Relaxed crystal structures

BaW2P2 (I4/mmm), relaxed in r2SCAN:
{"group": "I4/mmm", "cell": {"a": 3.853, "c": 14.098}, "sites": [["Ba", "2a", 0, 0, 0], ["W", "4d", 0, 0.5, 0.25], ["P", "4e", 0, 0, 0.3631]]}

VWP2 (P63/mmc), relaxed in PBEsol:
{"group": "P6_3/mmc", "cell": {"a": 3.156, "c": 12.59}, "sites": [["V", "2a", 0, 0, 0], ["W", "2b", 0, 0, 0.25], ["P", "4f", "1/3", "2/3", 0.1207]]}

TiWP2 (P63/mmc), relaxed in PBEsol:
{"group": "P6_3/mmc", "cell": {"a": 3.201, "c": 12.987}, "sites": [["Ti", "2a", 0, 0, 0], ["W", "2b", 0, 0, 0.25], ["P", "4f", "1/3", "2/3", 0.1266]]}

WCrP2 (P63/mmc), relaxed in PBEsol:
{"group": "P6_3/mmc", "cell": {"a": 3.15, "c": 12.239}, "sites": [["Cr", "2a", 0, 0, 0], ["W", "2b", 0, 0, 0.25], ["P", "4f", "1/3", "2/3", 0.1177]]}

ZrMoP (P-62m), no spin, relaxed in r2SCAN:
{"group": "P-62m", "cell": {"a": 6.935, "c": 3.448}, "sites": [["Zr", "3g", 0.5965, 0, 0.5], ["Mo", "3f", 0.2515, 0, 0], ["P", "2c", "1/3", "2/3", 0], ["P", "1b", 0, 0, 0.5]]}

VWP2 (Imm2), relaxed in PBEsol:
{"group": "Imm2", "cell": {"a": 3.17, "b": 3.181, "c": 10.766}, "sites": [["V", "2a", 0, 0, 0], ["W", "2b", 0, 0.5, 0.2541], ["P", "2a", 0, 0, 0.4262], ["P", "2b", 0, 0.5, 0.6648]]}

VWP2 (P-3m1), relaxed in r2SCAN:
{"group": "P-3m1", "cell": {"a": 3.175, "c": 6.326}, "sites": [["V", "1a", 0, 0, 0], ["W", "1b", 0, 0, 0.5], ["P", "2d", "1/3", "2/3", 0.2406]]}
